Relaxed structures from a DFT study of In on Zn's site at the threading mixed (a+c) dislocation in ZnO (P63mc)

They can include metastable forms and reference structures, such as a clean host or a free molecule. Learned potentials proposed many of the starting structures, and made any amorphous part.

The defect in the dipole's cell (InO336Zn335, charge -1), relaxed in r2SCAN:
672
Lattice="19.4025 -19.5811 2.2742 19.1206 19.5811 -3.3933 0 0 10.4225" pbc="T T T"
O 21.903 9.302 -1.964
O 17.116 12.096 -2.02
O 23.56 12.131 -1.991
O 15.635 14.975 -1.967
O 20.356 12.104 -1.935
Zn 28.359 7.502 -1.763
O 18.91 14.914 -1.831
O 22.141 14.931 -1.823
Zn 13.826 10.262 -1.664
Zn 26.732 10.26 -1.609
O 17.665 17.724 -1.617
O 20.874 17.719 -1.612
Zn 15.48 13.057 -1.468
Zn 26.883 4.756 -1.355
Zn 25.156 7.494 -1.422
Zn 17.028 10.202 -1.432
Zn 23.517 10.266 -1.388
Zn 25.185 13.065 -1.404
Zn 18.694 7.413 -1.315
Zn 21.949 7.46 -1.281
Zn 20.281 10.228 -1.334
Zn 18.722 13.015 -1.307
Zn 21.963 13.044 -1.287
Zn 17.273 15.821 -1.19
Zn 20.512 4.665 -1.105
Zn 23.73 4.693 -1.141
Zn 20.524 15.827 -1.132
Zn 35.743 0.892 -0.98
Zn 28.89 2.12 -1.01
Zn 32.538 1.273 -0.923
Zn 25.733 1.945 -0.894
Zn 19.276 18.62 -0.897
Zn 19.355 1.902 -0.823
Zn 22.55 1.908 -0.827
O 32.957 4.831 -0.675
Zn 21.32 -0.888 -0.483
Zn 24.5 -0.873 -0.503
Zn 27.639 -0.775 -0.52
O 8.451 1.94 -0.521
O 11.653 1.882 -0.54
Zn 34.607 3.758 -0.433
O 7.216 4.703 -0.29
Zn 26.566 -3.656 -0.156
Zn 13.013 0.559 -0.226
O 31.774 -4.45 -0.14
O 10.549 4.619 -0.132
O 9.027 7.47 -0.085
Zn 3.645 0.917 0.025
Zn 6.846 0.933 0.007
Zn 10.028 0.877 -0.007
O 29.839 4.809 0.027
In 29.991 -3.339 0.082
O 10.695 10.305 0.06
Zn 28.394 -6.43 0.172
Zn 17.037 -3.745 0.151
Zn 5.583 3.732 0.242
O 12.307 7.374 0.164
O 28.253 7.555 0.203
Zn 8.832 3.712 0.302
O 13.957 4.395 0.345
O 13.876 10.283 0.331
Zn 31.584 4.168 0.399
Zn 7.362 6.537 0.434
O 26.659 10.307 0.359
Zn 31.645 -6.382 0.482
Zn 12.125 3.57 0.507
O 15.476 7.348 0.478
O 25.118 7.491 0.547
O 15.517 13.104 0.522
O 12.357 -4.721 0.649
O 26.853 4.712 0.612
Zn 10.595 6.462 0.6
Zn 29.927 6.675 0.628
O 17.062 10.224 0.556
O 20.284 10.244 0.646
O 23.484 10.289 0.585
O 25.124 13.122 0.569
Zn 15.585 -6.572 0.694
O 33.867 -1.747 0.664
O 18.721 7.4 0.671
O 21.95 7.447 0.695
O 18.728 13.056 0.676
O 21.936 13.086 0.691
O 10.751 -7.484 0.808
O 17.251 4.539 0.771
O 23.744 4.649 0.834
Zn 12.236 9.266 0.794
Zn 28.332 9.406 0.823
O 17.275 15.885 0.799
Zn 14.013 -9.348 0.949
Zn 33.406 -3.658 0.897
O 30.739 -1.404 0.933
O 20.535 4.619 0.88
Zn 13.827 6.316 0.931
O 20.498 15.886 0.85
O 35.737 0.992 1.004
O 29.026 1.96 0.973
Zn 13.823 12.168 0.962
Zn 14.057 -3.905 1.052
O 32.485 1.22 1.067
O 25.814 1.858 1.091
Zn 26.772 6.607 1.091
Zn 15.41 9.249 1.067
Zn 25.123 9.359 1.132
O 19.23 18.688 1.082
O 7.596 -7.462 1.189
Zn 12.431 -6.583 1.229
O 9.3 -4.687 1.214
O 16.168 1.708 1.176
O 19.383 1.826 1.163
O 22.596 1.847 1.156
Zn 28.485 3.848 1.169
Zn 17.079 6.462 1.249
Zn 18.661 9.291 1.246
Zn 17.08 12.094 1.203
Zn 23.566 12.136 1.248
Zn 15.586 14.936 1.249
Zn 23.578 6.544 1.325
Zn 21.91 9.328 1.272
Zn 20.339 12.103 1.297
Zn 10.823 -9.335 1.408
Zn 35.503 -0.938 1.404
Zn 15.581 3.616 1.351
Zn 20.346 6.522 1.373
Zn 18.881 14.887 1.393
Zn 22.121 14.91 1.411
O 6.202 -4.632 1.47
O 11.325 -1.95 1.516
O 14.918 -1.395 1.545
O 21.353 -0.961 1.5
O 24.567 -0.947 1.477
O 27.772 -0.918 1.462
Zn 25.362 3.746 1.484
O 34.504 3.83 1.522
O 18.126 -1.025 1.557
Zn 32.437 -0.739 1.564
Zn 18.9 3.721 1.552
Zn 22.159 3.736 1.582
Zn 17.632 17.663 1.609
Zn 20.844 17.68 1.618
Zn 9.255 -6.571 1.708
O 4.961 -1.83 1.747
O 8.162 -1.822 1.655
O 12.969 0.581 1.73
Zn 10.952 -3.841 1.77
O 23.362 -3.745 1.79
O 26.628 -3.742 1.835
Zn 27.477 1.023 1.8
Zn 34.187 1.909 1.802
O 20.144 -3.757 1.866
Zn 17.827 0.903 1.923
Zn 21.003 0.947 1.899
Zn 24.222 0.962 1.869
Zn 30.781 1.839 1.864
O 20.132 -14.891 2.038
O 23.35 -14.884 1.958
O 21.909 -6.543 2.041
O 25.15 -6.531 2.022
O 3.666 0.963 2.006
O 6.873 0.985 1.986
O 10.046 0.952 1.965
O 21.898 -12.115 2.118
O 25.143 -12.101 2.085
O 23.57 -9.324 2.108
O 26.828 -9.314 2.147
O 16.974 -3.883 2.112
Zn 7.824 -3.711 2.089
Zn 14.854 0.623 2.097
O 20.345 -9.34 2.217
O 18.703 -6.587 2.234
O 28.41 -6.511 2.157
O 29.926 -3.765 2.179
Zn 4.63 -3.718 2.227
Zn 22.971 -1.846 2.217
Zn 26.178 -1.832 2.206
O 5.603 3.781 2.227
O 31.383 3.755 2.237
Zn 19.839 -18.696 2.341
O 16.983 -14.828 2.253
O 18.695 -12.091 2.295
Zn 19.772 -1.856 2.275
Zn 29.367 -1.755 2.308
Zn 13.043 -1.453 2.336
Zn 9.822 -0.972 2.342
O 8.872 3.779 2.292
Zn 16.588 -1.972 2.37
Zn 6.582 -0.918 2.426
O 7.381 6.577 2.417
Zn 21.763 -15.881 2.546
O 17.128 -9.318 2.493
O 31.694 -6.368 2.479
Zn 21.774 -4.642 2.533
Zn 24.987 -4.624 2.512
Zn 3.36 -0.935 2.474
O 12.206 3.67 2.512
O 15.51 -12.049 2.629
Zn 33.099 4.658 2.612
O 10.635 6.499 2.588
O 29.858 6.559 2.593
Zn 18.584 -15.907 2.672
Zn 23.533 -13.06 2.682
Zn 25.197 -10.243 2.74
Zn 23.539 -7.442 2.687
Zn 26.766 -7.43 2.732
O 15.496 -6.541 2.659
Zn 18.64 -4.688 2.713
Zn 28.223 -4.616 2.68
Zn 11.731 1.739 2.678
Zn 2.065 1.853 2.731
Zn 5.275 1.884 2.701
Zn 8.488 1.874 2.71
Zn 20.326 -13.079 2.782
Zn 21.984 -10.267 2.781
Zn 28.439 -10.236 2.84
Zn 20.357 -7.469 2.803
O 12.276 9.274 2.79
O 28.266 9.338 2.789
O 13.926 -9.298 2.915
Zn 30.032 -7.375 2.927
O 13.855 -3.661 2.909
O 33.412 -3.592 2.895
Zn 7.233 4.674 2.935
O 13.881 6.315 2.935
Zn 17.161 -13.04 3.036
Zn 18.787 -10.254 2.973
O 13.871 12.175 2.962
O 12.317 -12.037 3.123
Zn 17.175 -7.457 3.1
Zn 31.625 -4.465 3.093
O 28.379 3.713 3.138
Zn 10.532 4.577 3.08
O 26.707 6.528 3.06
Zn 9.004 7.465 3.134
O 15.451 9.234 3.062
O 25.086 9.321 3.101
O 12.338 -6.498 3.197
Zn 15.511 -4.652 3.207
O 17.116 6.423 3.238
O 18.681 9.273 3.229
O 21.903 9.301 3.248
O 17.109 12.103 3.194
O 23.559 12.131 3.22
O 15.613 14.993 3.248
Zn 15.609 -10.22 3.325
Zn 30.038 4.753 3.301
O 23.543 6.487 3.299
Zn 10.655 10.311 3.275
O 20.353 12.106 3.277
O 10.735 -9.27 3.376
O 35.446 -0.861 3.383
O 15.647 3.537 3.357
O 20.346 6.477 3.353
Zn 12.243 7.365 3.373
O 18.9 14.918 3.381
O 22.138 14.931 3.389
Zn 14.023 -12.931 3.487
O 32.366 -0.633 3.518
O 18.91 3.653 3.541
O 25.296 3.663 3.457
Zn 13.843 4.396 3.526
Zn 28.359 7.508 3.454
Zn 13.824 10.268 3.547
Zn 14.011 -7.455 3.564
O 22.129 3.664 3.563
Zn 26.731 10.262 3.603
O 17.65 17.728 3.594
O 20.868 17.72 3.6
O 9.167 -6.498 3.676
O 10.81 -3.705 3.733
O 30.61 1.359 3.75
Zn 15.415 7.342 3.691
Zn 15.471 13.069 3.742
Zn 12.414 -10.194 3.777
O 24.144 0.87 3.85
O 27.358 0.925 3.778
O 34.207 2.067 3.777
Zn 25.157 7.491 3.789
Zn 17.026 10.207 3.779
Zn 23.517 10.265 3.822
Zn 25.184 13.066 3.808
Zn 12.522 -4.665 3.9
Zn 33.805 -1.863 3.87
O 17.784 0.828 3.9
O 20.953 0.866 3.878
Zn 26.889 4.749 3.851
Zn 18.694 7.414 3.896
Zn 21.951 7.459 3.93
Zn 20.281 10.229 3.877
Zn 18.719 13.018 3.904
Zn 21.962 13.044 3.925
Zn 17.211 4.596 3.981
Zn 17.261 15.824 4.023
Zn 10.846 -7.436 4.055
O 7.735 -3.631 4.061
O 14.775 0.57 4.056
Zn 20.515 4.664 4.106
Zn 23.736 4.687 4.069
Zn 20.519 15.827 4.079
O 4.574 -3.653 4.204
O 22.916 -1.922 4.195
O 26.113 -1.919 4.183
O 29.288 -1.865 4.238
Zn 35.743 0.896 4.233
Zn 28.876 2.105 4.206
O 19.848 -18.636 4.323
O 16.589 -2.102 4.346
O 19.717 -1.935 4.253
O 12.956 -1.32 4.298
O 9.73 -0.88 4.328
Zn 32.557 1.225 4.27
Zn 25.74 1.928 4.315
Zn 19.268 18.62 4.312
Zn 7.632 -7.445 4.436
O 6.51 -0.843 4.406
Zn 16.152 1.849 4.387
Zn 19.356 1.901 4.388
Zn 22.553 1.903 4.384
O 21.766 -15.832 4.526
Zn 9.331 -4.713 4.462
O 21.713 -4.691 4.508
O 24.963 -4.665 4.496
O 3.306 -0.869 4.453
Zn 30.638 -0.515 4.492
O 18.558 -15.842 4.647
O 32.903 4.756 4.553
O 23.531 -13.023 4.66
O 25.201 -10.22 4.721
O 23.516 -7.452 4.663
O 26.788 -7.42 4.719
O 18.54 -4.755 4.68
Zn 6.195 -4.65 4.711
O 28.271 -4.609 4.672
Zn 21.323 -0.89 4.727
Zn 24.514 -0.886 4.705
Zn 27.647 -0.809 4.689
O 2.019 1.912 4.709
O 5.232 1.94 4.68
O 8.45 1.941 4.69
O 11.652 1.883 4.671
O 20.297 -13.042 4.756
O 21.955 -10.251 4.755
O 28.466 -10.217 4.829
O 20.292 -7.488 4.772
Zn 11.245 -2.071 4.757
Zn 14.888 -1.307 4.774
Zn 18.107 -0.913 4.78
Zn 34.588 3.724 4.787
O 18.725 -10.254 4.942
O 30.079 -7.369 4.929
Zn 8.124 -1.872 4.886
O 7.215 4.705 4.921
O 17.091 -13.019 5.002
Zn 23.333 -3.684 5.019
Zn 4.93 -1.866 4.978
Zn 13.013 0.56 4.985
Zn 18.265 -17.745 5.09
O 17.074 -7.503 5.067
O 31.706 -4.428 5.112
Zn 20.141 -3.678 5.099
Zn 26.568 -3.657 5.073
O 10.548 4.621 5.08
O 9.026 7.474 5.127
Zn 23.388 -14.916 5.192
Zn 25.133 -6.485 5.248
O 15.347 -4.761 5.162
Zn 3.645 0.918 5.236
Zn 6.845 0.934 5.219
Zn 10.027 0.878 5.204
Zn 20.19 -14.935 5.278
Zn 25.152 -12.102 5.317
O 15.513 -10.265 5.29
Zn 23.578 -9.3 5.342
Zn 21.914 -6.494 5.277
Zn 29.88 -3.605 5.254
O 29.89 4.774 5.258
O 10.695 10.311 5.272
O 13.897 -13.042 5.447
Zn 21.933 -12.122 5.357
Zn 26.814 -9.288 5.378
Zn 28.378 -6.457 5.395
Zn 17.035 -3.744 5.363
O 12.306 7.377 5.376
O 28.273 7.539 5.418
Zn 17.058 -14.914 5.496
Zn 18.754 -12.119 5.539
Zn 20.378 -9.322 5.46
O 13.902 -7.509 5.528
Zn 18.738 -6.535 5.481
Zn 5.581 3.733 5.453
Zn 8.831 3.714 5.513
O 13.875 10.287 5.542
O 13.956 4.396 5.556
Zn 7.361 6.539 5.646
O 26.666 10.301 5.571
O 12.325 -10.254 5.742
Zn 17.189 -9.337 5.741
Zn 31.632 -6.367 5.678
Zn 12.125 3.571 5.719
Zn 31.582 3.955 5.656
O 15.475 7.349 5.689
O 15.515 13.107 5.732
O 26.854 4.721 5.817
Zn 10.594 6.464 5.811
Zn 29.947 6.643 5.842
O 25.12 7.494 5.756
O 17.061 10.226 5.766
O 23.485 10.289 5.795
O 25.126 13.119 5.781
Zn 15.588 -12.121 5.886
Zn 15.583 -6.568 5.905
O 12.361 -4.716 5.861
O 33.821 -1.716 5.868
O 18.72 7.401 5.881
O 21.949 7.449 5.906
O 20.283 10.244 5.857
O 18.728 13.055 5.886
O 21.937 13.085 5.901
O 10.752 -7.482 6.02
O 17.249 4.539 5.982
O 23.741 4.654 6.043
Zn 12.235 9.269 6.004
Zn 28.338 9.394 6.032
O 17.278 15.886 6.011
Zn 33.355 -3.644 6.072
O 20.533 4.621 6.09
Zn 13.827 6.317 6.142
O 20.5 15.886 6.061
Zn 14.014 -9.345 6.162
O 35.747 1.004 6.218
O 32.567 1.373 6.229
O 28.965 1.989 6.17
Zn 13.822 12.172 6.171
Zn 14.059 -3.892 6.267
O 25.785 1.87 6.296
Zn 26.775 6.612 6.3
Zn 15.409 9.251 6.277
Zn 25.124 9.361 6.343
O 19.236 18.689 6.291
Zn 12.429 -12.094 6.363
O 7.595 -7.461 6.401
Zn 12.433 -6.579 6.44
O 9.3 -4.686 6.425
O 30.616 -0.521 6.429
O 16.166 1.707 6.388
O 19.378 1.826 6.374
O 22.584 1.849 6.366
Zn 28.487 3.863 6.384
Zn 17.078 12.096 6.412
Zn 17.078 6.462 6.46
Zn 23.579 6.547 6.536
Zn 18.66 9.293 6.456
Zn 21.91 9.329 6.483
Zn 20.339 12.103 6.508
Zn 23.566 12.136 6.459
Zn 15.583 14.943 6.453
Zn 10.825 -9.333 6.621
O 27.667 -0.883 6.643
Zn 35.491 -0.928 6.608
Zn 15.58 3.616 6.562
Zn 20.346 6.523 6.583
Zn 18.882 14.886 6.604
Zn 22.122 14.91 6.622
O 6.201 -4.631 6.681
O 11.323 -1.949 6.727
O 21.342 -0.962 6.71
O 24.543 -0.948 6.685
Zn 25.362 3.757 6.693
O 34.526 3.872 6.742
O 14.913 -1.404 6.754
O 18.12 -1.027 6.768
Zn 32.504 -0.631 6.788
Zn 18.899 3.722 6.763
Zn 22.158 3.739 6.792
Zn 17.64 17.663 6.82
Zn 20.847 17.68 6.828
Zn 9.255 -6.57 6.92
O 8.16 -1.822 6.866
O 12.968 0.581 6.942
Zn 10.952 -3.84 6.98
O 23.36 -3.749 7.004
O 4.958 -1.83 6.958
Zn 27.443 1.039 7.014
Zn 30.699 1.526 7.015
Zn 34.227 1.957 7.049
O 18.22 -17.672 7.067
O 20.141 -3.761 7.078
O 26.627 -3.727 7.067
Zn 17.824 0.901 7.135
Zn 20.995 0.946 7.111
Zn 24.207 0.96 7.077
O 23.348 -14.883 7.17
O 25.152 -6.531 7.23
O 3.667 0.963 7.217
O 6.873 0.985 7.198
O 10.045 0.952 7.177
O 20.125 -14.892 7.25
O 21.894 -12.116 7.33
O 25.143 -12.096 7.298
O 23.569 -9.324 7.319
O 21.908 -6.547 7.253
O 16.972 -3.887 7.324
Zn 7.824 -3.711 7.3
O 29.975 -3.645 7.274
Zn 29.352 -1.714 7.267
Zn 14.853 0.62 7.307
O 20.34 -9.346 7.429
O 26.833 -9.297 7.364
O 18.698 -6.594 7.446
O 28.425 -6.466 7.386
Zn 4.627 -3.718 7.438
Zn 22.957 -1.85 7.427
Zn 26.151 -1.826 7.443
O 5.605 3.781 7.438
O 16.957 -14.846 7.461
O 18.683 -12.101 7.506
Zn 19.765 -1.86 7.487
Zn 13.039 -1.449 7.548
O 31.386 3.685 7.516
O 8.872 3.78 7.503
Zn 19.84 -18.695 7.552
Zn 16.583 -1.976 7.583
Zn 9.82 -0.971 7.554
Zn 6.58 -0.918 7.637
O 7.383 6.579 7.628
O 17.117 -9.332 7.706
O 31.691 -6.363 7.682
Zn 21.772 -4.646 7.744
Zn 24.989 -4.626 7.718
Zn 3.357 -0.935 7.684
O 12.205 3.67 7.723
Zn 21.76 -15.879 7.757
O 15.484 -12.08 7.849
Zn 28.288 -4.54 7.835
Zn 33.063 4.663 7.797
O 10.634 6.501 7.799
O 29.859 6.55 7.809
Zn 18.573 -15.906 7.881
Zn 23.533 -13.058 7.892
Zn 23.542 -7.442 7.897
Zn 26.779 -7.406 7.941
O 15.495 -6.548 7.869
Zn 18.637 -4.694 7.924
Zn 11.73 1.739 7.889
Zn 2.068 1.854 7.943
Zn 5.276 1.884 7.913
Zn 8.488 1.875 7.922
Zn 20.32 -13.08 7.992
Zn 21.983 -10.267 7.991
Zn 25.202 -10.235 7.951
Zn 20.355 -7.474 8.014
O 12.275 9.275 8.001
O 28.266 9.334 7.999
Zn 28.44 -10.233 8.051
O 13.923 -9.305 8.127
Zn 30.034 -7.37 8.139
O 13.856 -3.665 8.127
O 33.425 -3.574 8.081
Zn 7.234 4.676 8.146
O 13.88 6.315 8.146
Zn 17.148 -13.055 8.245
Zn 18.782 -10.263 8.183
Zn 31.648 -4.453 8.202
O 13.878 12.169 8.172
O 12.316 -12.046 8.327
Zn 17.171 -7.469 8.31
Zn 10.532 4.578 8.291
O 26.703 6.531 8.27
Zn 9.005 7.469 8.346
O 15.453 9.231 8.272
O 25.086 9.323 8.313
O 12.339 -6.502 8.408
Zn 15.51 -4.66 8.418
O 28.359 3.714 8.355
O 17.116 6.421 8.449
O 18.683 9.271 8.44
Zn 15.597 -10.245 8.535
Zn 30.038 4.722 8.477
O 23.541 6.491 8.51
Zn 10.655 10.315 8.487
O 10.739 -9.276 8.588
O 35.463 -0.858 8.584
O 15.646 3.537 8.568
O 20.346 6.477 8.563
Zn 12.243 7.366 8.584
Zn 13.991 -12.997 8.69
O 32.439 -0.589 8.741
O 25.288 3.674 8.667
Zn 13.843 4.396 8.738
Zn 14.01 -7.462 8.776
O 18.909 3.653 8.752
O 22.126 3.667 8.774
O 9.168 -6.5 8.887
O 10.809 -3.706 8.943
Zn 15.415 7.34 8.902
Zn 12.414 -10.208 8.99
O 27.354 0.958 9.004
O 30.611 1.35 8.992
O 34.205 2.085 9.03
Zn 12.52 -4.669 9.11
Zn 33.827 -1.864 9.096
O 17.784 0.829 9.112
O 20.952 0.868 9.091
O 24.143 0.879 9.061
O 29.192 -1.766 9.22
Zn 17.21 4.595 9.192
Zn 10.847 -7.441 9.266
O 7.736 -3.633 9.272
O 14.776 0.568 9.267
O 4.575 -3.655 9.415
O 22.913 -1.92 9.407
O 26.106 -1.9 9.424
O 19.853 -18.636 9.534
O 19.717 -1.934 9.464
O 12.956 -1.321 9.51
O 9.731 -0.881 9.54
Zn 7.635 -7.449 9.647
O 16.589 -2.102 9.559
O 6.511 -0.844 9.617
Zn 30.638 -0.521 9.586
Zn 16.151 1.848 9.598
O 21.771 -15.831 9.736
Zn 9.331 -4.715 9.674
O 21.717 -4.69 9.719
O 24.969 -4.665 9.703
O 3.308 -0.87 9.663
O 18.566 -15.836 9.856
O 23.536 -13.02 9.87
O 25.208 -10.212 9.931
O 23.522 -7.449 9.874
O 26.803 -7.397 9.929
O 18.543 -4.754 9.891
Zn 6.196 -4.652 9.922
O 28.329 -4.551 9.865
O 2.019 1.911 9.921
O 5.233 1.939 9.892
O 20.302 -13.038 9.966
O 21.959 -10.248 9.965
O 28.468 -10.212 10.04
O 20.296 -7.485 9.983
Zn 11.245 -2.073 9.969
Zn 14.888 -1.309 9.988
Zn 18.107 -0.913 9.992
O 30.088 -7.36 10.141
Zn 8.125 -1.874 10.097
O 17.101 -13.002 10.21
O 18.731 -10.247 10.152
Zn 23.337 -3.683 10.228
Zn 4.931 -1.867 10.189
Zn 18.277 -17.739 10.302
O 17.078 -7.502 10.277
Zn 20.144 -3.678 10.31
Zn 23.391 -14.913 10.402
O 15.351 -4.765 10.373
Zn 20.198 -14.931 10.489
Zn 25.155 -12.096 10.526
O 15.516 -10.259 10.499
Zn 21.918 -6.492 10.488
Zn 25.136 -6.483 10.464
Zn 21.938 -12.119 10.568
Zn 23.582 -9.297 10.554
Zn 26.82 -9.273 10.585
Zn 17.079 -14.892 10.711
O 13.896 -13.03 10.653
Zn 20.383 -9.318 10.671
O 13.902 -7.51 10.74
Zn 18.74 -6.534 10.69
Zn 18.763 -12.11 10.75
Zn 17.192 -9.336 10.949
O 12.324 -10.257 10.956
Zn 15.585 -12.12 11.086
Zn 12.426 -12.099 11.577
O 18.219 -17.669 12.279
